Relaxed structures: Fm-3m PtIn2(111) on R32 Ni3S2(21-31)

4 cells of PtIn2(111) on 2 of Ni3S2(21-31), with [1-21] along [1-10-1]; the film is strained by +3.0% and −0.2% in the plane and −1.4% along its normal. The learned potential PET-MAD placed the film on the substrate, for up to three pairs of terminations. DFT then relaxed up to 6 Å on each side of the interface, with the rest of the substrate held and the rest of the film rigid, and the same atoms of each slab alone.

The interface (32 In, 42 Ni, 16 Pt and 28 S atoms), relaxed in r2SCAN+rVV10:
118
Lattice="8.0427 0 0 0.117 9.0261 0 0 0 40.32" pbc="T T F"
S 1.081 7.567 7.106
S 5.102 7.567 7.106
Ni 3.083 7.123 7.945
Ni 7.104 7.123 7.945
Ni 1.08 5.582 7.99
Ni 5.102 5.582 7.99
Ni 0.144 3.194 8.59
Ni 4.165 3.194 8.59
S 3.053 4.946 8.564
S 7.074 4.946 8.564
Ni 3.025 0.731 8.949
Ni 7.046 0.731 8.949
Ni 1.101 8.291 9.21
Ni 5.122 8.291 9.21
S 1.042 1.49 9.318
S 5.063 1.49 9.318
Ni 4.055 6.251 10.174
Ni 8.076 6.251 10.174
S 2.96 8.019 10.336
S 6.982 8.019 10.336
Ni 3.101 4.116 10.721
Ni 7.122 4.116 10.721
Ni 0.075 0.535 11.214
Ni 4.097 0.535 11.214
Ni 1.114 2.726 11.157
Ni 5.135 2.726 11.157
S 1.184 4.923 11.345
S 5.205 4.923 11.345
S 3.101 2.307 12.102
S 7.122 2.307 12.102
Ni 3.122 7.718 12.537
Ni 7.143 7.718 12.537
Ni 0.078 4.104 13.031
Ni 4.099 4.104 13.031
Ni 1.133 6.333 12.994
Ni 5.155 6.333 12.994
S 1.128 8.59 13.009
S 5.149 8.59 13.009
S 3.121 5.919 13.912
S 7.129 5.912 13.887
Ni 3.038 2.291 14.334
Ni 7.059 2.292 14.334
Ni 1.047 0.909 14.784
Ni 5.072 0.904 14.777
S 1.04 3.158 14.827
S 5.064 3.161 14.83
Ni 0.109 7.701 14.816
Ni 4.139 7.693 14.837
S 3.055 0.5 15.672
S 7.064 0.5 15.689
Ni 3.102 5.87 16.133
Ni 7.091 5.868 16.074
S 1.092 6.73 16.525
Ni 4.06 2.289 16.621
Ni 8.06 2.294 16.639
Ni 1.106 4.508 16.609
S 5.103 6.732 16.618
Ni 5.12 4.509 16.655
S 3.112 4.116 17.525
S 7.13 4.132 17.511
Ni 3.017 0.472 17.93
Ni 6.982 0.471 17.964
S 0.992 1.289 18.35
Ni 8.063 5.893 18.324
Ni 1.096 8.114 18.279
S 5.002 1.357 18.385
Ni 3.998 5.818 18.544
Ni 5.125 8.11 18.46
S 3.057 7.66 19.114
S 7.168 7.645 19.17
In 1.066 5.167 20.542
In 5 3.033 20.588
In 0.971 0.926 20.957
In 4.974 7.62 21.099
Pt 3.697 5.264 21.424
Pt 7.737 7.648 21.575
Pt 7.618 3.129 21.675
Pt 3.592 0.876 21.796
In 6.249 0.916 22.526
In 2.293 3.17 22.515
In 6.348 5.358 22.47
In 2.266 7.508 22.503
In 3.707 5.346 24.256
In 7.735 7.606 24.308
In 7.687 3.109 24.385
In 3.613 0.829 24.451
Pt 6.291 0.848 25.226
Pt 2.284 3.115 25.227
Pt 6.313 5.358 25.211
Pt 2.35 7.588 25.229
In 0.882 0.85 26.093
In 4.933 3.107 26.093
In 0.941 5.364 26.093
In 4.991 7.62 26.093
In 6.275 0.835 27.962
In 2.283 3.092 27.962
In 6.334 5.348 27.962
In 2.342 7.605 27.962
Pt 0.899 0.843 28.846
Pt 4.95 3.099 28.846
Pt 0.958 5.356 28.846
Pt 5.009 7.613 28.846
In 3.564 0.852 29.719
In 7.615 3.109 29.719
In 3.623 5.365 29.719
In 7.673 7.622 29.719
In 0.919 0.838 31.593
In 4.969 3.094 31.593
In 0.977 5.351 31.593
In 5.028 7.607 31.593
Pt 3.59 0.842 32.463
Pt 7.641 3.098 32.463
Pt 3.649 5.355 32.463
Pt 7.699 7.611 32.463
In 6.259 0.848 33.254
In 2.267 3.104 33.254
In 6.317 5.361 33.254
In 2.325 7.617 33.254

The slab of R32 Ni3S2(21-31) alone (42 Ni and 28 S atoms), relaxed in r2SCAN+rVV10:
70
Lattice="8.0427 0 0 0.117 9.0261 0 0 0 25.6" pbc="T T F"
S 1.081 7.567 6.724
S 5.102 7.567 6.724
Ni 1.08 5.582 7.607
Ni 5.102 5.582 7.607
Ni 3.083 7.123 7.562
Ni 7.104 7.123 7.562
Ni 0.144 3.194 8.207
Ni 4.165 3.194 8.207
S 3.053 4.946 8.181
S 7.074 4.946 8.181
Ni 3.025 0.731 8.566
Ni 7.046 0.731 8.566
Ni 1.101 8.291 8.827
Ni 5.122 8.291 8.827
S 1.042 1.49 8.935
S 5.063 1.49 8.935
Ni 4.055 6.251 9.791
Ni 8.076 6.251 9.791
S 2.96 8.019 9.953
S 6.982 8.019 9.953
Ni 3.101 4.116 10.338
Ni 7.122 4.116 10.338
Ni 0.075 0.535 10.832
Ni 4.097 0.535 10.832
Ni 1.114 2.726 10.774
Ni 5.135 2.726 10.774
S 1.184 4.923 10.962
S 5.205 4.923 10.962
S 3.101 2.307 11.719
S 7.122 2.307 11.719
Ni 3.122 7.718 12.154
Ni 7.143 7.718 12.154
Ni 0.078 4.104 12.648
Ni 4.099 4.104 12.648
Ni 1.133 6.333 12.611
Ni 5.155 6.333 12.611
S 1.128 8.59 12.627
S 5.149 8.59 12.627
S 3.115 5.916 13.502
S 7.136 5.916 13.502
Ni 3.04 2.273 13.952
Ni 7.061 2.273 13.952
Ni 1.054 0.892 14.398
Ni 5.075 0.892 14.398
Ni 0.108 7.692 14.437
Ni 4.129 7.692 14.437
S 1.038 3.14 14.454
S 5.06 3.14 14.454
S 3.052 0.489 15.323
S 7.074 0.489 15.323
Ni 3.062 5.855 15.666
Ni 7.084 5.855 15.666
Ni 1.087 4.5 16.23
Ni 5.108 4.5 16.23
S 1.088 6.738 16.187
S 5.11 6.738 16.187
Ni 0.04 2.244 16.268
Ni 4.061 2.244 16.268
S 3.109 4.129 17.136
S 7.13 4.129 17.136
Ni 2.997 0.446 17.61
Ni 7.018 0.445 17.61
Ni 3.981 5.959 17.889
Ni 8.002 5.959 17.889
S 0.977 1.279 18.027
S 4.998 1.279 18.027
Ni 1.109 8.107 18.015
Ni 5.131 8.107 18.015
S 3.119 7.657 18.864
S 7.141 7.657 18.864

The strained slab of Fm-3m PtIn2(111) alone (32 In and 16 Pt atoms), relaxed in r2SCAN+rVV10:
48
Lattice="8.0427 0 0 0.117 9.0261 0 0 0 25.6" pbc="T T F"
In 0.929 0.836 6.568
In 4.98 3.092 6.568
In 0.988 5.349 6.568
In 5.038 7.606 6.568
Pt 3.605 0.843 7.38
Pt 7.655 3.099 7.38
Pt 3.663 5.356 7.38
Pt 7.714 7.612 7.38
In 6.266 0.849 8.238
In 2.274 3.105 8.238
In 6.324 5.362 8.238
In 2.332 7.618 8.238
In 3.635 0.832 10.109
In 7.686 3.088 10.109
In 3.694 5.345 10.109
In 7.745 7.601 10.109
Pt 6.284 0.839 10.974
Pt 2.291 3.095 10.974
Pt 6.342 5.352 10.974
Pt 2.35 7.608 10.974
In 0.894 0.847 11.857
In 4.944 3.103 11.857
In 0.952 5.36 11.857
In 5.003 7.616 11.857
In 6.287 0.831 13.725
In 2.295 3.088 13.725
In 6.345 5.344 13.725
In 2.353 7.601 13.725
Pt 0.911 0.839 14.609
Pt 4.962 3.096 14.609
Pt 0.97 5.352 14.609
Pt 5.02 7.609 14.609
In 3.576 0.849 15.482
In 7.627 3.105 15.482
In 3.634 5.362 15.482
In 7.685 7.618 15.482
In 0.93 0.834 17.356
In 4.981 3.091 17.356
In 0.989 5.347 17.356
In 5.039 7.604 17.356
Pt 3.602 0.838 18.227
Pt 7.652 3.095 18.227
Pt 3.66 5.351 18.227
Pt 7.711 7.607 18.227
In 6.27 0.844 19.017
In 2.278 3.101 19.017
In 6.329 5.357 19.017
In 2.337 7.614 19.017
